Relaxed structures from a DFT study of an adlayer of cod on Si-terminated PtSi(011) (axes b < a < c)

They can include metastable forms and reference structures, such as a clean host or a free molecule. Learned potentials proposed many of the starting structures, and made any amorphous part.

A slab (C64H96Pt48Si48), relaxed in rev-vdW-DF2 with the first 48 atoms held:
256
Lattice="13.2958 0 0 -5.9615 11.8844 0 0 0 27.5" pbc="T T F"
Si 6.135 1.099 6
Si 12.101 1.52 6
Si 1.321 4.07 6
Si 7.286 4.491 6
Si -3.494 7.041 6
Si 2.472 7.462 6
Si 4.988 10.012 6
Si -2.342 10.433 6
Pt 3.877 0.831 6.859
Pt 8.06 2.352 6.859
Pt -0.938 3.802 6.859
Pt 3.245 5.323 6.859
Pt 7.544 6.773 6.859
Pt -1.569 8.294 6.859
Pt 2.729 9.744 6.859
Pt 6.912 11.265 6.859
Pt 10.164 0.376 7.21
Pt 1.167 1.826 7.21
Pt 5.35 3.347 7.21
Pt 9.648 4.797 7.21
Pt 0.535 6.318 7.21
Pt 4.834 7.768 7.21
Pt -4.279 9.289 7.21
Pt 0.019 10.739 7.21
Si 7.906 0.108 8.069
Si 10.422 2.658 8.069
Si 3.091 3.079 8.069
Si 5.607 5.629 8.069
Si -1.723 6.051 8.069
Si 0.793 8.601 8.069
Si 6.758 9.022 8.069
Si -4.021 11.572 8.069
Si 4.608 0.151 9.099
Si 7.124 2.701 9.099
Si -0.206 3.122 9.099
Si 2.31 5.672 9.099
Si 8.275 6.093 9.099
Si -2.505 8.643 9.099
Si 3.461 9.065 9.099
Si 5.977 11.615 9.099
Pt 0.567 0.984 9.958
Pt 4.866 2.433 9.958
Pt 9.049 3.955 9.958
Pt 0.051 5.405 9.958
Pt 4.234 6.926 9.958
Pt 8.533 8.376 9.958
Pt -0.58 9.897 9.958
Pt 3.719 11.347 9.958
Pt 6.943 0.477 10.274
Pt 11.176 1.948 10.256
Pt 2.129 3.449 10.274
Pt 6.361 4.919 10.256
Pt -2.686 6.42 10.274
Pt 1.547 7.89 10.256
Pt 5.796 9.391 10.274
Pt -3.267 10.861 10.256
Si 2.849 1.29 11.067
Si 8.943 1.643 11.101
Si -1.965 4.262 11.067
Si 4.129 4.614 11.101
Si 6.516 7.233 11.067
Si -0.686 7.585 11.101
Si 1.702 10.204 11.067
Si 7.796 10.557 11.101
Si -0.453 1.184 12.293
Si 5.507 1.628 12.28
Si 8.028 4.155 12.293
Si 0.692 4.599 12.28
Si 3.214 7.127 12.293
Si 9.174 7.57 12.28
Si -1.601 10.098 12.293
Si 4.36 10.541 12.28
Pt 3.535 0.38 13.143
Pt 10.491 0.967 13.068
Pt 1.524 2.401 13.053
Pt -1.279 3.351 13.143
Pt 5.676 3.938 13.068
Pt 10.005 5.372 13.053
Pt 7.202 6.322 13.143
Pt 0.862 6.909 13.068
Pt 5.191 8.343 13.053
Pt 2.388 9.293 13.143
Pt -3.952 9.88 13.068
Pt 0.376 11.315 13.053
Pt 7.824 1.887 13.189
Pt 3.009 4.858 13.19
Pt -1.805 7.829 13.189
Pt 6.676 10.8 13.19
Si 3.794 2.649 14.057
Si -1.021 5.62 14.056
Si 7.461 8.591 14.057
Si 2.646 11.562 14.057
Si 1.265 0.219 14.194
Si 9.746 3.19 14.194
Si 4.932 6.161 14.194
Si 0.117 9.132 14.194
H 6.049 1.248 15.368
H 1.233 4.218 15.368
H -3.581 7.189 15.368
H 4.901 10.162 15.368
C 4.286 2.319 15.825
C -0.529 5.289 15.824
C 7.953 8.261 15.825
C 3.138 11.232 15.826
H -0.45 2.044 16.028
H 8.418 2.582 16.032
H 8.031 5.013 16.028
H 3.605 5.554 16.034
H 3.216 7.985 16.028
H -1.212 8.525 16.032
H -1.598 10.957 16.027
H 7.271 11.496 16.033
C 0.796 0.3 16.088
C 5.472 1.765 16.142
C 9.277 3.27 16.088
C 0.657 4.736 16.141
C 4.463 6.242 16.089
C 9.139 7.707 16.142
C -0.352 9.213 16.088
C 4.324 10.679 16.142
H 10.736 1.734 16.44
H 5.922 4.707 16.441
H 1.107 7.677 16.44
H -3.707 10.649 16.441
H 7.319 0.222 16.559
H 2.506 3.195 16.558
H -2.31 6.165 16.557
H 6.172 9.136 16.558
C 0.323 1.621 16.691
H 1.141 2.344 16.651
C 8.804 4.591 16.692
H 9.621 5.314 16.651
C 3.989 7.563 16.692
H 4.806 8.287 16.652
C -0.825 10.534 16.691
H -0.008 11.257 16.651
C 8.326 0.017 16.921
H 2.74 0.365 16.902
C 10.372 2.649 16.941
C 3.513 2.989 16.921
H 11.221 3.335 16.902
C 5.559 5.622 16.942
C -1.302 5.959 16.919
H 6.408 6.307 16.902
C 0.743 8.592 16.941
C 7.18 8.931 16.92
H 1.591 9.278 16.902
C -4.071 11.563 16.941
H 8.768 0.994 17.099
H 7.249 2.229 17.059
H 3.955 3.966 17.098
H 2.434 5.201 17.057
H -0.86 6.936 17.096
H -2.381 8.171 17.059
H 7.621 9.908 17.097
H 6.101 11.143 17.059
C 6.21 2.191 17.38
C 1.395 5.163 17.379
C -3.419 8.133 17.38
C 5.062 11.105 17.38
H 10.732 0.26 17.502
H 5.917 3.231 17.503
H 1.103 6.203 17.501
H -3.711 9.173 17.502
H 3.922 1.201 17.964
H -0.894 4.172 17.963
H 7.588 7.144 17.964
H 2.774 10.113 17.964
C -0.318 1.638 18.125
H -0.964 2.508 18.068
C 8.164 4.609 18.126
H 7.52 5.481 18.069
C 3.348 7.579 18.126
H 2.7 8.448 18.069
C -1.466 10.552 18.125
H -2.111 11.422 18.068
H 12.274 0.81 18.198
C 3.444 2.15 18.216
H 7.458 3.783 18.198
C -1.372 5.121 18.215
H 2.646 6.749 18.199
C 7.11 8.093 18.216
H -2.171 9.724 18.197
C 2.295 11.062 18.216
H 2.393 1.933 18.412
C 9.919 2.286 18.387
H 8.827 2.361 18.438
H -2.422 4.903 18.411
H 4.014 5.331 18.438
C 5.106 5.258 18.388
H 6.059 7.876 18.412
C 0.288 8.228 18.386
H -0.803 8.302 18.436
H 1.245 10.844 18.412
C -4.525 11.2 18.387
H -5.616 11.274 18.437
H 10.1 1.226 18.523
H 5.289 4.199 18.524
H 0.47 7.168 18.522
H -4.343 10.14 18.522
H 1.234 3.463 18.749
H 6.048 0.491 18.752
C 6.231 1.571 18.797
C 1.417 4.542 18.795
H 9.714 6.433 18.752
C -3.398 7.513 18.798
H 4.901 9.405 18.752
C 5.084 10.485 18.797
H 7.258 1.66 19.18
H 2.443 4.633 19.179
H -2.372 7.603 19.181
H 6.11 10.576 19.181
C 0.295 1.779 19.511
C 4.066 2.561 19.517
C 8.776 4.748 19.512
C -0.75 5.532 19.516
C 3.961 7.721 19.512
C 7.732 8.504 19.517
C -0.854 10.691 19.511
C 2.917 11.473 19.518
H 3.011 0.201 19.666
C 10.437 2.881 19.698
H 11.493 3.172 19.665
C 5.623 5.855 19.699
H 6.679 6.145 19.667
C 0.806 8.823 19.698
H 1.862 9.112 19.666
C -4.006 11.795 19.698
C 5.322 2.21 19.81
C 0.507 5.181 19.808
C 8.988 8.153 19.81
C 4.174 11.124 19.809
H -0.153 2.598 20.08
H 8.327 5.566 20.081
H 3.513 8.54 20.08
H -1.302 11.51 20.08
C 1.172 1.055 20.209
C 9.654 4.024 20.21
C 4.84 6.998 20.21
C 0.024 9.967 20.209
H 8.259 0.089 20.269
H 3.446 3.063 20.267
H -1.369 6.032 20.268
H 7.113 9.006 20.267
H 10.409 2.071 20.451
H 5.593 5.044 20.453
H 0.775 8.012 20.451
H -4.037 10.985 20.452
H 5.741 2.426 20.799
H 0.926 5.397 20.797
H -3.889 8.368 20.799
H 4.593 11.34 20.798
H 1.372 1.361 21.243
H 9.853 4.33 21.244
H 5.04 7.305 21.243
H 0.223 10.273 21.243
